Relaxed structures: Sc3IrGa5

One point defect at a time was put into Sc3IrGa5: Ir-on-Sc antisite; Ga vacancy (9-fold site); Ga vacancy (12-fold site). The perfect cell has 27 atoms. Its lattice was held, and the atoms relaxed.

Sc3IrGa5 (P31m), relaxed in r2SCAN:
{"group": "P31m", "cell": {"a": 6.635, "c": 4.098}, "sites": [["Ga", "2b", "1/3", "2/3", 0.5002], ["Ga", "3c", 0, 0.2424, 0.4998], ["Ir", "1a", 0, 0, 0.9997], ["Sc", "3c", 0, 0.5845, 0.0001]]}

Sc3IrGa5 (P31m), relaxed in PBEsol:
{"group": "P31m", "cell": {"a": 6.595, "c": 4.069}, "sites": [["Ga", "2b", "1/3", "2/3", 0.4997], ["Ga", "3c", 0, 0.2431, 0.5002], ["Ir", "1a", 0, 0, 0.0004], ["Sc", "3c", 0, 0.5834, 0.9998]]}

A neutral Ir-on-Sc antisite in Sc3IrGa5 (P31m), 27-atom cell, relaxed in r2SCAN:
27
Lattice="3.3175 5.746 -4.0982 3.3175 -5.746 -4.0982 -6.6349 0 -4.0982" pbc="T T T"
Ga -1.605 0 -10.291
Ga 0.741 -1.447 -10.17
Ga 0.741 1.447 -10.17
Sc -1.434 -2.473 -8.173
Ir -0.06 0 -8.192
Sc 2.668 0 -8.162
Sc -1.434 2.473 -8.173
Ga -0.043 -3.951 -6.192
Ga 3.301 -1.911 -6.167
Ga 0.771 -1.447 -6.177
Ga -1.602 0 -6.155
Ga 0.771 1.447 -6.177
Ga 3.301 1.911 -6.167
Ga -0.043 3.951 -6.192
Ga -3.39 -1.824 -6.109
Ga -3.39 1.824 -6.109
Sc 1.956 -3.393 -4.101
Sc -1.429 -2.36 -4.12
Ir -6.39 0 -4.059
Ir -3.301 0 -4.124
Ir 0.022 0 -4.107
Sc 2.727 0 -4.148
Sc -1.429 2.36 -4.12
Sc 1.956 3.393 -4.101
Ga 0.762 -1.414 -2.073
Ga 0.762 1.414 -2.073
Ga -1.563 0 -1.978

A neutral Ir-on-Sc antisite in Sc3IrGa5 (P31m), 27-atom cell, relaxed in PBEsol:
27
Lattice="3.2974 5.7113 -4.0688 3.2974 -5.7113 -4.0688 -6.5949 0 -4.0688" pbc="T T T"
Ga -1.593 0 -10.233
Ga 0.738 -1.445 -10.09
Ga 0.738 1.445 -10.09
Sc -1.43 -2.467 -8.113
Ir -0.065 0 -8.134
Sc 2.656 0 -8.102
Sc -1.43 2.467 -8.113
Ga -0.042 -3.929 -6.146
Ga 3.284 -1.898 -6.124
Ga -3.367 -1.813 -6.07
Ga 0.767 -1.441 -6.133
Ga -1.596 0 -6.102
Ga 0.767 1.441 -6.133
Ga -3.367 1.813 -6.07
Ga 3.284 1.898 -6.124
Ga -0.042 3.929 -6.146
Sc 1.944 -3.369 -4.075
Sc -1.422 -2.346 -4.09
Ir -3.338 0 -4.096
Ir 0.024 0 -4.076
Sc 2.723 0 -4.123
Sc -1.422 2.346 -4.09
Sc 1.944 3.369 -4.075
Ir -6.325 0 -4.027
Ga 0.762 -1.41 -2.062
Ga 0.762 1.41 -2.062
Ga -1.551 0 -1.952

A neutral Ga vacancy (9-fold site) in Sc3IrGa5 (P31m), 27-atom cell, relaxed in r2SCAN:
{"group": "R3", "cell": {"a": 11.492, "c": 12.295}, "sites": [["Ga", "3a", 0, 0, 0.4956], ["Ga", "3a", 0, 0, 0.8377], ["Ga", "9b", 0.0012, 0.334, 0.4997], ["Ga", "9b", 0.1612, 0.7458, 0.4994], ["Ga", "9b", 0.1622, 0.7476, 0.1679], ["Ga", "9b", 0.1635, 0.7458, 0.8333], ["Ir", "9b", 0.0011, 0.6644, 0.6669], ["Sc", "9b", 0.0556, 0.1967, 0.0014], ["Sc", "9b", 0.058, 0.1948, 0.6664], ["Sc", "9b", 0.058, 0.1974, 0.3316]]}

A neutral Ga vacancy (9-fold site) in Sc3IrGa5 (P31m), 27-atom cell, relaxed in PBEsol:
{"group": "R3", "cell": {"a": 11.423, "c": 12.206}, "sites": [["Ga", "3a", 0, 0, 0.1628], ["Ga", "3a", 0, 0, 0.5036], ["Ga", "9b", 0.0013, 0.3343, 0.1665], ["Ga", "9b", 0.1612, 0.7457, 0.1658], ["Ga", "9b", 0.1625, 0.7478, 0.8347], ["Ga", "9b", 0.1653, 0.7448, 0.4999], ["Ir", "9b", 0.0011, 0.6642, 0.3335], ["Sc", "9b", 0.0549, 0.1958, 0.6682], ["Sc", "9b", 0.0569, 0.1965, 0.9983], ["Sc", "9b", 0.0572, 0.1945, 0.3331]]}

A neutral Ga vacancy (12-fold site) in Sc3IrGa5 (P31m), 27-atom cell, relaxed in r2SCAN:
26
Lattice="3.3175 5.746 -4.0982 3.3175 -5.746 -4.0982 -6.6349 0 -4.0982" pbc="T T T"
Ga -1.604 0 -10.282
Ga 0.808 -1.413 -10.211
Ga 0.808 1.413 -10.211
Sc -1.389 -2.402 -8.181
Ir -0.033 0 -8.2
Sc 2.711 0 -8.182
Sc -1.389 2.402 -8.181
Ga 0.78 -1.424 -6.183
Ga 0.78 1.424 -6.183
Ga 0.061 -3.926 -6.147
Ga -3.341 -1.906 -6.146
Ga 3.313 -1.918 -6.144
Ga -1.614 0 -6.12
Ga -3.341 1.906 -6.146
Ga 3.313 1.918 -6.144
Ga 0.061 3.926 -6.147
Sc 1.95 -3.37 -4.093
Sc -1.35 -2.352 -4.111
Ir -6.566 0 -4.081
Sc -3.919 0 -4.102
Ir 0.099 0 -4.122
Sc 2.782 0 -4.111
Sc -1.35 2.352 -4.111
Sc 1.95 3.37 -4.093
Ga 0.731 -1.359 -2.05
Ga 0.731 1.359 -2.05

A neutral Ga vacancy (12-fold site) in Sc3IrGa5 (P31m), 27-atom cell, relaxed in PBEsol:
26
Lattice="3.2974 5.7113 -4.0688 3.2974 -5.7113 -4.0688 -6.5949 0 -4.0688" pbc="T T T"
Ga -1.598 0 -10.197
Ga 0.815 -1.403 -10.141
Ga 0.815 1.403 -10.141
Sc -1.381 -2.396 -8.118
Ir -0.026 0 -8.137
Sc 2.706 0 -8.109
Sc -1.381 2.396 -8.118
Ga 0.09 -3.935 -6.109
Ga -3.327 -1.897 -6.105
Ga 3.292 -1.906 -6.093
Ga 0.776 -1.425 -6.134
Ga -1.611 0 -6.082
Ga 0.776 1.425 -6.134
Ga -3.327 1.897 -6.105
Ga 3.292 1.906 -6.093
Ga 0.09 3.935 -6.109
Sc 1.934 -3.346 -4.053
Sc -1.342 -2.356 -4.099
Ir -6.541 0 -4.051
Sc -3.889 0 -4.092
Ir 0.076 0 -4.094
Sc 2.756 0 -4.079
Sc -1.342 2.356 -4.099
Sc 1.934 3.346 -4.053
Ga 0.713 -1.355 -2.036
Ga 0.713 1.355 -2.036
